Relaxed structures from a DFT study of N on Si's site next to Sn on Si's site in Si (Fd-3m)

They can include metastable forms and reference structures, such as a clean host or a free molecule. Learned potentials proposed many of the starting structures, and made any amorphous part.

A periodic cell (NSi254Sn, charge +1), relaxed in r2SCAN:
256
Lattice="-10.8885 10.8885 10.8885 10.8885 -10.8885 10.8885 10.8885 10.8885 -10.8885" pbc="T T T"
Si 9.525 9.527 -9.526
Si 8.164 10.888 -8.165
Si 12.24 9.522 -6.807
Si 6.805 14.968 -6.796
Si 8.149 8.16 -5.453
Si 13.604 8.165 -5.446
Si 5.455 10.89 -5.429
Si 10.885 10.887 -5.444
Si 5.447 16.308 -5.411
Si 14.969 4.085 -4.08
Si 6.795 6.796 -4.09
Si 12.24 6.805 -4.087
Si 4.082 9.528 -4.081
Si 9.508 9.526 -4.097
Si 6.826 12.247 -4.056
Si 4.083 14.957 -4.064
Si 16.328 2.724 -2.717
Si 8.155 5.438 -2.728
Si 13.6 5.446 -2.72
Si 5.441 8.162 -2.725
Si 10.855 8.162 -2.746
Si 2.721 10.89 -2.721
Si 8.2 10.885 -2.684
Si 5.449 13.602 -2.705
Si 4.079 1.359 -1.36
Si 14.969 1.361 -1.36
Si 20.412 1.362 -1.357
Si 1.359 4.086 -1.357
Si 6.795 4.076 -1.37
Si 12.24 4.079 -1.361
Si 4.08 6.79 -1.375
Si 9.514 6.8 -1.366
Si 1.36 9.529 -1.36
Si 6.803 9.525 -1.36
Si 12.206 9.53 -1.396
Si 4.081 12.246 -1.354
Si 13.476 8.103 -0.063
Si -0.002 0.001 0.003
Si 5.44 -0.003 0.001
Si 2.72 2.722 0.003
Si 8.149 2.713 -0.005
Si 13.604 2.72 0
Si 19.049 2.724 0.004
Si -0.003 5.448 0.004
Si 5.441 5.44 -0.004
Si 10.855 5.42 -0.003
Si 16.323 5.444 0.009
Si 2.72 8.157 -0.008
Si 8.159 8.162 -0.004
Si 0.001 10.894 0
Si 5.442 10.885 0.004
Si 2.72 13.625 -0.012
Si 0.008 16.349 -0.005
Si 9.525 -1.36 1.361
Si 14.975 -1.358 1.357
Si 1.36 1.36 1.363
Si 6.797 1.358 1.363
Si 12.24 1.36 1.357
Si 17.692 1.361 1.363
Si -1.364 4.085 1.363
Si 4.082 4.085 1.362
Si 9.508 4.069 1.361
Si 14.967 4.077 1.365
Si 1.36 6.806 1.363
Si 6.803 6.806 1.36
Si 12.206 6.77 1.364
Si -1.356 9.531 1.365
Si 4.08 9.522 1.357
Si 9.517 9.525 1.359
Si 6.803 12.248 1.365
Si 1.361 12.258 1.357
Si -1.348 14.99 1.361
Si 4.081 14.973 1.361
Si 1.363 17.7 1.363
Si 10.887 -2.719 2.723
Si 16.328 -2.721 2.719
Si 2.723 -0.002 2.724
Si 8.164 0.001 2.723
Si 13.612 0.002 2.72
Si -0.002 2.723 2.725
Si 5.455 2.737 2.724
Si 10.885 2.722 2.721
Si 16.332 2.72 2.728
Si -2.725 5.446 2.732
Si 2.721 5.445 2.724
Si 13.611 5.444 2.722
Si 8.2 5.482 2.719
Si 0.001 8.165 2.728
Si 5.442 8.17 2.72
Si 10.968 8.262 2.702
Si -2.723 10.887 2.721
Si 2.719 10.886 2.72
Si 8.166 10.892 2.726
Si -0.001 13.613 2.721
Si 5.441 13.611 2.724
Si 2.72 16.334 2.722
Si -0.016 19.042 2.724
Si 4.081 -4.082 4.083
Si 9.523 -4.079 4.085
Si 14.967 -4.082 4.082
Si 6.803 -1.36 4.084
Si 12.249 -1.359 4.083
Si 17.686 -1.36 4.081
Si -1.363 1.361 4.085
Si 4.087 1.369 4.082
Si 9.526 1.363 4.084
Si 14.975 1.359 4.092
Si 1.36 4.083 4.085
Si 6.826 4.11 4.081
Si 12.25 4.084 4.082
Si -1.358 6.804 4.092
Si 4.081 6.812 4.08
Si 14.968 6.77 4.126
Si 9.585 6.868 4.078
Si -4.049 9.53 4.126
Si 1.361 9.522 4.092
Si 6.803 9.531 4.082
Si -1.363 12.248 4.082
Si 4.08 12.249 4.083
Si 9.511 12.263 4.096
Si 1.358 14.972 4.084
Si 6.8 14.975 4.085
Si -1.389 17.672 4.081
Si 5.439 -5.44 5.447
Si 8.161 -2.719 5.447
Si 13.608 -2.72 5.445
Si 5.444 0.005 5.442
Si 10.886 0.002 5.446
Si 2.723 2.724 5.445
Si 8.171 2.733 5.441
Si 13.611 2.722 5.447
Si 5.449 5.461 5.436
Si 10.898 5.463 5.434
Si 8.177 8.178 5.435
Si -0.001 10.887 5.447
Si 5.441 10.889 5.445
Si -2.742 13.6 5.434
Si 2.719 13.612 5.446
Si -0.012 16.326 5.442
Si 10.877 -5.431 5.455
Si -2.717 2.719 5.455
Si 0.002 5.438 5.455
Si -2.699 8.162 5.477
Si 2.72 8.154 5.46
Si 8.152 13.621 5.455
Si 12.254 6.868 6.747
Si -4.146 12.244 6.747
Si 9.519 -6.798 6.813
Si 6.8 -4.079 6.81
Si 12.247 -4.079 6.809
Si 4.078 -1.357 6.8
Si 9.524 -1.36 6.808
Si 1.361 1.36 6.807
Si 6.805 1.37 6.802
Si 12.248 1.363 6.806
Si -1.355 4.076 6.82
Si 4.083 4.102 6.791
Si 9.533 4.098 6.799
Si -4.079 6.799 6.818
Si 1.362 6.783 6.832
Si 6.814 6.815 6.799
Si -6.804 9.525 6.815
Si -1.348 9.526 6.824
Si 4.081 9.527 6.807
Si 9.564 9.533 6.768
Si 1.358 12.25 6.806
Si 6.8 12.251 6.809
Si -1.377 14.965 6.799
Si 13.605 -5.467 8.144
Si 5.447 2.755 8.142
Si 13.613 5.482 8.132
Si -2.761 10.885 8.132
Si 8.188 10.893 8.144
Si 10.876 -8.156 8.179
Si 8.158 -5.437 8.174
Si 5.435 -2.714 8.167
Si 10.885 -2.718 8.171
Si 2.722 -0.001 8.167
Si 8.163 0.01 8.168
Si 0.009 2.711 8.185
Si 10.89 2.733 8.161
Si -2.717 5.438 8.177
Si 2.724 5.41 8.205
Si 8.172 5.455 8.16
Si -5.441 8.162 8.173
Si 0.008 8.161 8.183
Si 5.448 8.168 8.163
Si 10.897 8.178 8.155
Si 2.72 10.888 8.168
Si -5.457 13.601 8.155
Si -0.012 13.607 8.161
Si 6.8 -6.802 9.532
Si 4.085 -4.08 9.531
Si 9.522 -4.079 9.532
Si 6.801 -1.365 9.531
Si 4.08 1.404 9.493
Si 9.53 1.37 9.527
Si -4.075 4.076 9.537
Si 6.81 4.095 9.522
Si 12.251 4.11 9.506
Si -6.804 6.806 9.529
Si -1.355 6.796 9.537
Si 4.084 6.807 9.528
Si 9.534 6.815 9.518
Si -9.526 9.531 9.529
Si -4.085 9.525 9.529
Si 1.363 9.528 9.535
Si 6.819 9.529 9.513
Si -1.389 12.247 9.506
Si -1.303 1.356 9.59
Si 1.365 4.024 9.59
Si 5.506 0.134 10.826
Si 8.165 -2.714 10.897
Si -2.711 2.713 10.901
Si 8.19 2.754 10.885
Si -5.441 5.44 10.891
Si 0.008 5.432 10.901
Si 5.447 5.45 10.885
Si -8.164 8.169 10.89
Si -2.719 8.162 10.891
Si 2.724 8.167 10.892
Si 8.169 8.168 10.884
Si -0.016 10.89 10.877
Si 5.452 10.889 10.88
Si 0.08 -0.021 10.984
Si 2.742 2.642 10.984
Si 6.801 -4.08 12.247
Si 4.084 4.092 12.248
Si 6.804 6.807 12.248
Si 6.839 1.404 12.252
Si -1.325 4.046 12.255
Si -4.069 6.79 12.251
Si 1.362 6.806 12.254
Si -6.801 9.522 12.252
Sn 3.976 -1.255 12.356
Si 1.521 1.2 12.499
Si 5.348 2.642 13.59
Si 0.041 2.68 13.646
Si -2.7 5.421 13.615
Si 2.717 5.444 13.615
Si 8.127 5.41 13.608
Si -5.436 8.157 13.611
Si 5.507 -2.785 13.745
N 2.584 0.138 13.748
Si 1.521 -1.112 14.811
Si 3.833 1.2 14.811
Si 6.742 4.024 14.967
Si 1.347 4.099 14.985
Si 2.742 -2.627 16.252
Si 0.042 0.035 16.29
Si 5.348 -0.021 16.252
Si 2.686 2.68 16.291
Si 5.431 5.432 16.324
Si 1.347 1.374 17.71
Si 4.077 4.046 17.657
Si 2.717 0.004 19.054

A periodic cell (NSi254Sn, net moment 1 μB), relaxed in r2SCAN:
256
Lattice="-10.8885 10.8885 10.8885 10.8885 -10.8885 10.8885 10.8885 10.8885 -10.8885" pbc="T T T"
Si 9.524 9.526 -9.525
Si 8.165 10.888 -8.163
Si 14.966 6.808 -6.804
Si 12.24 9.522 -6.805
Si 16.326 5.447 -5.445
Si 8.152 8.161 -5.45
Si 13.603 8.166 -5.443
Si 5.457 10.891 -5.428
Si 10.887 10.887 -5.439
Si 5.441 16.32 -5.421
Si 6.796 6.795 -4.091
Si 12.24 6.804 -4.083
Si 4.084 9.529 -4.081
Si 9.513 9.525 -4.091
Si 6.83 12.247 -4.053
Si 4.085 14.963 -4.069
Si 16.326 2.721 -2.719
Si 8.158 5.44 -2.726
Si 13.605 5.425 -2.741
Si 5.444 8.163 -2.725
Si 10.865 8.169 -2.735
Si 2.722 10.892 -2.721
Si 8.207 10.888 -2.678
Si 5.449 13.605 -2.708
Si 14.966 1.362 -1.358
Si 20.41 1.361 -1.353
Si 1.361 4.088 -1.353
Si 6.796 4.075 -1.371
Si 12.24 4.083 -1.362
Si 17.691 4.081 -1.359
Si 4.082 6.799 -1.367
Si 9.518 6.802 -1.364
Si 14.977 6.779 -1.387
Si 1.36 9.532 -1.358
Si 6.807 9.526 -1.359
Si 12.221 9.524 -1.374
Si 4.083 12.248 -1.355
Si 13.52 8.073 -0.093
Si 0 -0.002 0.003
Si 2.723 2.722 0.003
Si 8.152 2.717 -0.005
Si 13.603 2.723 0
Si 19.051 2.721 0.006
Si 0 5.447 0.006
Si 5.444 5.441 -0.003
Si 10.865 5.431 0.003
Si 16.33 5.438 0.002
Si 2.72 8.162 -0.004
Si 8.165 8.166 0
Si -0.002 10.895 0
Si 5.444 10.887 0.003
Si 2.719 13.627 -0.014
Si 0.005 16.346 -0.005
Si 4.086 -1.365 1.363
Si 9.524 -1.359 1.36
Si 14.975 -1.36 1.358
Si 1.367 1.354 1.363
Si 6.799 1.36 1.361
Si 12.24 1.361 1.356
Si 17.69 1.362 1.366
Si -1.348 4.07 1.364
Si 4.084 4.085 1.363
Si 9.513 4.075 1.359
Si 14.967 4.082 1.365
Si 1.36 6.808 1.366
Si 6.807 6.807 1.36
Si 12.221 6.792 1.358
Si -1.361 9.531 1.365
Si 4.081 9.524 1.358
Si 9.525 9.529 1.362
Si 6.806 12.248 1.365
Si 1.36 12.259 1.356
Si -1.354 14.986 1.359
Si 4.081 14.974 1.36
Si 1.361 17.7 1.361
Si 10.888 -2.719 2.721
Si 16.329 -2.723 2.72
Si 2.726 -0.005 2.726
Si 8.165 0.003 2.722
Si 13.614 0.003 2.718
Si 0.009 2.713 2.726
Si 5.457 2.739 2.725
Si 10.887 2.727 2.721
Si 16.332 2.723 2.729
Si -2.704 5.425 2.727
Si 2.722 5.445 2.726
Si 8.207 5.488 2.722
Si 13.613 5.455 2.719
Si -0.002 8.166 2.729
Si 5.444 8.169 2.72
Si 10.99 8.289 2.712
Si 2.718 10.884 2.718
Si 8.17 10.896 2.729
Si -0.005 13.612 2.721
Si 5.441 13.61 2.721
Si 2.718 16.334 2.722
Si -0.017 19.041 2.725
Si 9.521 -4.075 4.083
Si 6.802 -1.356 4.084
Si 12.255 -1.359 4.077
Si 17.687 -1.361 4.082
Si -1.361 1.36 4.088
Si 4.088 1.37 4.084
Si 9.528 1.366 4.083
Si 14.976 1.361 4.093
Si -4.082 4.083 4.092
Si 1.361 4.082 4.088
Si 6.83 4.113 4.081
Si 12.253 4.091 4.079
Si -1.361 6.804 4.092
Si 4.083 6.811 4.082
Si 14.974 6.792 4.111
Si 9.599 6.88 4.07
Si -4.071 9.524 4.111
Si 1.36 9.522 4.093
Si 6.806 9.531 4.082
Si -1.37 12.245 4.079
Si 4.081 12.243 4.077
Si 1.356 14.971 4.083
Si 6.796 14.977 4.083
Si -1.392 17.668 4.081
Si 8.163 -2.716 5.443
Si 13.612 -2.719 5.444
Si 5.443 0.006 5.446
Si 10.897 0.004 5.435
Si 2.723 2.723 5.449
Si 8.171 2.734 5.443
Si 13.611 2.727 5.446
Si 5.449 5.458 5.439
Si 10.9 5.469 5.432
Si 8.181 8.178 5.436
Si -0.005 10.887 5.446
Si 5.441 10.887 5.444
Si -2.747 13.598 5.432
Si 2.718 13.601 5.435
Si -0.013 16.327 5.443
Si 10.874 -5.424 5.458
Si -2.717 2.721 5.456
Si 0.001 5.439 5.456
Si -2.71 8.169 5.468
Si 2.719 8.152 5.461
Si 8.145 13.624 5.458
Si 12.262 6.88 6.733
Si -4.159 12.236 6.733
Si 9.518 -6.796 6.814
Si 6.802 -4.081 6.803
Si 12.249 -4.075 6.811
Si 4.079 -1.358 6.804
Si 9.54 -1.358 6.792
Si 1.365 1.357 6.814
Si 6.806 1.37 6.805
Si 12.25 1.366 6.805
Si -1.353 4.074 6.824
Si 4.085 4.097 6.797
Si 9.536 4.101 6.797
Si -4.081 6.802 6.814
Si 1.363 6.78 6.836
Si 6.815 6.814 6.797
Si -6.807 9.529 6.807
Si -1.354 9.525 6.82
Si 4.081 9.526 6.808
Si 9.545 9.537 6.787
Si 1.356 12.249 6.805
Si 6.796 12.249 6.811
Si -1.38 14.963 6.797
Si 4.08 14.958 6.792
Si 8.185 0.004 8.148
Si 13.61 5.488 8.126
Si -2.767 10.888 8.126
Si 10.874 -8.152 8.187
Si 13.607 -5.454 8.157
Si 8.159 -5.438 8.173
Si 5.442 -2.72 8.161
Si 10.889 -2.716 8.169
Si 2.724 -0.003 8.178
Si 0.012 2.71 8.191
Si 5.441 2.745 8.154
Si 10.889 2.734 8.161
Si -2.718 5.44 8.175
Si 2.722 5.403 8.211
Si 8.17 5.452 8.162
Si -5.445 8.166 8.167
Si 0.005 8.161 8.18
Si 5.447 8.166 8.164
Si 10.896 8.178 8.152
Si 2.718 10.888 8.168
Si 8.175 10.891 8.157
Si -5.456 13.602 8.152
Si -0.013 13.609 8.161
Si 9.529 -4.081 9.53
Si 6.831 -1.368 9.501
Si 4.086 1.389 9.515
Si 9.527 1.37 9.526
Si -4.073 4.075 9.536
Si 6.808 4.092 9.524
Si 12.252 4.113 9.502
Si -6.804 6.807 9.525
Si -1.354 6.795 9.536
Si 4.084 6.803 9.529
Si 9.535 6.814 9.517
Si -9.526 9.531 9.526
Si -4.085 9.526 9.525
Si 1.361 9.527 9.534
Si 6.811 9.528 9.521
Si -6.81 12.248 9.526
Si -1.392 12.247 9.502
Si -1.289 1.348 9.603
Si 1.374 4.011 9.603
Si 5.537 0.089 10.796
Si 8.172 -2.72 10.891
Si -2.708 2.714 10.9
Si 8.179 2.745 10.891
Si -5.442 5.441 10.888
Si 0.008 5.429 10.9
Si 5.444 5.445 10.889
Si -8.165 8.169 10.888
Si -2.72 8.163 10.888
Si 2.723 8.166 10.892
Si 8.168 8.166 10.885
Si -5.448 10.887 10.888
Si -0.017 10.891 10.875
Si 5.448 10.89 10.884
Si 0.102 -0.01 11.011
Si 2.732 2.62 11.011
Si 6.831 -4.11 12.243
Si 6.817 1.389 12.246
Si 6.803 6.803 12.248
Sn 4.036 -1.314 12.297
Si -1.343 4.065 12.26
Si 4.081 4.085 12.251
Si -4.077 6.799 12.25
Si 1.362 6.804 12.253
Si 1.499 1.223 12.566
Si 8.155 -0.003 13.608
Si 5.321 2.62 13.6
Si 0.012 2.709 13.646
Si -2.713 5.435 13.614
Si 2.714 5.44 13.618
Si 8.122 5.403 13.61
Si -5.441 8.162 13.612
Si 5.536 -2.815 13.7
N 2.411 0.31 13.921
Si 1.499 -1.045 14.833
Si 3.766 1.223 14.833
Si -1.383 1.383 14.994
Si 6.73 4.011 14.959
Si 1.339 4.104 14.994
Si 4.079 6.804 14.97
Si 2.732 -2.6 16.231
Si 5.321 -0.01 16.231
Si 0.012 0.035 16.32
Si 2.687 2.709 16.32
Si 5.432 5.429 16.324
Si 1.339 1.383 17.715
Si 4.073 4.065 17.676
Si 2.714 0.007 19.051

A periodic cell (NSi254Sn, charge -1), relaxed in r2SCAN:
256
Lattice="-10.8885 10.8885 10.8885 10.8885 -10.8885 10.8885 10.8885 10.8885 -10.8885" pbc="T T T"
Si 10.888 10.885 -10.885
Si 9.523 9.525 -9.525
Si 8.164 10.889 -8.161
Si 14.963 6.809 -6.803
Si 12.239 9.521 -6.803
Si 16.323 5.447 -5.446
Si 8.156 8.162 -5.445
Si 13.603 8.167 -5.439
Si 5.458 10.892 -5.427
Si 5.435 16.332 -5.433
Si 6.797 6.794 -4.092
Si 12.24 6.802 -4.08
Si 4.084 9.53 -4.08
Si 9.519 9.523 -4.084
Si 6.832 12.247 -4.051
Si 4.086 14.97 -4.075
Si 16.323 2.72 -2.719
Si 8.16 5.441 -2.725
Si 13.61 5.419 -2.747
Si 5.446 8.164 -2.724
Si 10.876 8.174 -2.723
Si 2.721 10.893 -2.721
Si 8.211 10.89 -2.674
Si 5.447 13.609 -2.712
Si 14.963 1.363 -1.356
Si 6.797 4.074 -1.372
Si 12.24 4.086 -1.363
Si 17.691 4.078 -1.359
Si 4.082 6.805 -1.361
Si 9.523 6.803 -1.363
Si 14.977 6.769 -1.397
Si 1.358 9.535 -1.356
Si 6.81 9.526 -1.358
Si 12.243 9.51 -1.35
Si 4.083 12.25 -1.356
Si 20.407 1.36 -1.349
Si 1.361 4.091 -1.349
Si 13.587 8.085 -0.081
Si 16.332 0.002 0
Si 2.724 2.721 0.003
Si 8.156 2.72 -0.004
Si 13.603 2.727 0.002
Si 19.051 2.72 0.009
Si 0.001 5.447 0.009
Si 5.446 5.442 -0.002
Si 10.876 5.443 0.008
Si 16.335 5.437 -0.003
Si 2.719 8.166 0
Si 8.171 8.169 0.003
Si 5.445 10.888 0.003
Si 2.717 13.628 -0.015
Si 12.243 6.815 1.344
Si 4.084 -1.363 1.362
Si 9.523 -1.359 1.359
Si 14.973 -1.361 1.359
Si 1.37 1.351 1.364
Si 6.8 1.362 1.36
Si 12.239 1.363 1.355
Si 17.688 1.363 1.369
Si -1.343 4.063 1.367
Si 4.084 4.086 1.364
Si 9.519 4.082 1.357
Si 14.968 4.089 1.364
Si 1.358 6.809 1.369
Si 6.81 6.808 1.36
Si 4.082 9.525 1.359
Si 9.532 9.531 1.366
Si 6.808 12.248 1.365
Si 1.357 12.259 1.355
Si 4.079 14.975 1.359
Si 1.359 17.698 1.36
Si 5.443 -2.722 2.724
Si 10.888 -2.719 2.719
Si 2.726 -0.006 2.727
Si 8.164 0.004 2.723
Si 13.615 0.005 2.717
Si 0.013 2.708 2.727
Si 5.458 2.739 2.726
Si 10.888 2.73 2.721
Si 16.33 2.727 2.729
Si -2.698 5.418 2.722
Si 2.721 5.445 2.727
Si 8.211 5.492 2.724
Si 13.614 5.467 2.718
Si -0.007 8.167 2.729
Si 5.445 8.168 2.722
Si 11.008 8.303 2.715
Si 2.716 10.883 2.717
Si 8.172 10.898 2.732
Si -0.01 13.61 2.721
Si 5.44 13.61 2.719
Si 2.716 16.334 2.723
Si -0.019 19.04 2.726
Si 9.518 -4.071 4.083
Si 6.8 -1.354 4.085
Si 12.258 -1.359 4.074
Si 17.688 -1.362 4.085
Si -1.36 1.359 4.09
Si 4.088 1.37 4.086
Si 9.529 1.368 4.082
Si 14.977 1.363 4.093
Si -4.082 4.086 4.092
Si 1.361 4.081 4.09
Si 6.832 4.115 4.081
Si 12.257 4.098 4.075
Si -1.365 6.802 4.092
Si 4.083 6.81 4.085
Si 9.609 6.89 4.064
Si 1.357 9.521 4.093
Si 6.808 9.531 4.082
Si -1.377 12.241 4.075
Si 4.08 12.24 4.074
Si 1.353 14.969 4.082
Si 6.792 14.979 4.083
Si -1.394 17.665 4.081
Si 8.163 -2.714 5.442
Si 13.613 -2.719 5.444
Si 5.442 0.006 5.45
Si 10.902 0.004 5.43
Si 8.17 2.734 5.445
Si 13.611 2.73 5.444
Si 5.447 5.454 5.443
Si 10.902 5.473 5.43
Si 8.183 8.177 5.437
Si -0.01 10.887 5.444
Si 5.44 10.885 5.444
Si -2.752 13.596 5.43
Si 2.717 13.596 5.43
Si -0.013 16.327 5.445
Si 10.871 -5.418 5.46
Si -0.001 -0.001 5.453
Si -2.718 2.722 5.456
Si 2.722 2.721 5.453
Si -0.002 5.439 5.456
Si -2.722 8.174 5.456
Si 2.717 8.151 5.462
Si 8.138 13.626 5.46
Si 12.267 6.89 6.723
Si -4.169 12.23 6.723
Si 9.517 -6.796 6.815
Si 6.803 -4.082 6.8
Si 12.249 -4.071 6.813
Si 4.079 -1.358 6.811
Si 9.546 -1.356 6.786
Si 1.368 1.353 6.82
Si 6.807 1.369 6.809
Si 12.25 1.368 6.803
Si -1.352 4.072 6.826
Si 4.086 4.091 6.805
Si 9.537 4.104 6.795
Si -4.083 6.803 6.809
Si 1.363 6.777 6.837
Si 6.816 6.813 6.797
Si -1.361 9.523 6.813
Si 4.079 9.525 6.809
Si 9.53 9.54 6.802
Si 1.353 12.248 6.803
Si 6.792 12.249 6.813
Si -1.383 14.961 6.795
Si 4.076 14.952 6.786
Si 8.191 -0.001 8.141
Si 13.608 5.492 8.12
Si 10.895 8.177 8.149
Si -2.771 10.89 8.12
Si -5.456 13.602 8.149
Si 10.871 -8.151 8.193
Si 8.159 -5.438 8.173
Si 13.606 -5.444 8.167
Si 5.447 -2.726 8.16
Si 10.889 -2.714 8.169
Si 2.726 -0.005 8.19
Si 0.013 2.708 8.196
Si 5.435 2.733 8.166
Si 10.887 2.734 8.161
Si -2.721 5.441 8.172
Si 2.719 5.398 8.215
Si 8.168 5.449 8.164
Si -5.448 8.169 8.161
Si 0 8.162 8.176
Si 5.445 8.163 8.165
Si 2.716 10.889 8.168
Si 8.164 10.891 8.167
Si -0.013 13.611 8.162
Si 9.532 -4.082 9.529
Si 6.841 -1.368 9.491
Si 4.099 1.366 9.538
Si 9.523 1.369 9.525
Si -4.073 4.074 9.535
Si 6.806 4.087 9.526
Si 12.251 4.115 9.499
Si -6.805 6.808 9.521
Si -1.354 6.794 9.535
Si 4.083 6.799 9.531
Si 9.535 6.813 9.516
Si -4.087 9.526 9.521
Si 1.359 9.526 9.532
Si 6.804 9.527 9.528
Si -6.81 12.248 9.524
Si -1.394 12.247 9.499
Si -1.28 1.342 9.612
Si 1.379 4 9.612
Si 5.525 0.023 10.807
Si 8.172 -2.726 10.885
Si 10.882 0.006 10.89
Si -2.706 2.714 10.899
Si 8.166 2.733 10.896
Si -5.443 5.442 10.886
Si 0.007 5.427 10.899
Si 5.44 5.438 10.892
Si 10.889 5.454 10.885
Si -8.167 8.168 10.887
Si -2.722 8.164 10.886
Si 2.722 8.164 10.891
Si 8.167 8.163 10.887
Si -5.448 10.888 10.887
Si -0.019 10.892 10.874
Si 0.12 -0.007 11.026
Si 2.728 2.601 11.026
Si 6.841 -4.12 12.243
Si 6.794 1.366 12.233
Si 9.527 4.091 12.245
Si -4.085 6.805 12.25
Si 6.801 6.799 12.249
Si 9.521 -1.358 12.253
Si -1.358 4.079 12.263
Si 4.078 4.077 12.254
Si 1.361 6.801 12.253
Sn 3.956 -1.234 12.378
Si 1.479 1.242 12.606
Si 5.526 -2.805 13.634
Si 8.142 -0.005 13.606
Si 5.306 2.601 13.604
Si -0.01 2.731 13.648
Si -2.724 5.445 13.614
Si 2.711 5.437 13.62
Si 8.117 5.398 13.613
Si 5.441 8.164 13.61
N 2.234 0.487 14.097
Si 1.479 -1.005 14.853
Si 3.726 1.241 14.852
Si 4.099 -4.073 14.977
Si 6.794 -1.378 14.977
Si -1.387 1.389 15
Si 6.719 4 14.953
Si 1.331 4.108 15
Si 4.078 6.801 14.971
Si 2.728 -2.585 16.212
Si 5.306 -0.008 16.212
Si -0.01 0.037 16.342
Si 2.683 2.73 16.342
Si 5.432 5.427 16.325
Si 4.078 -1.357 17.688
Si 1.331 1.389 17.719
Si 4.069 4.079 17.69
Si 2.711 0.009 19.048
Si 1.361 -1.358 20.412
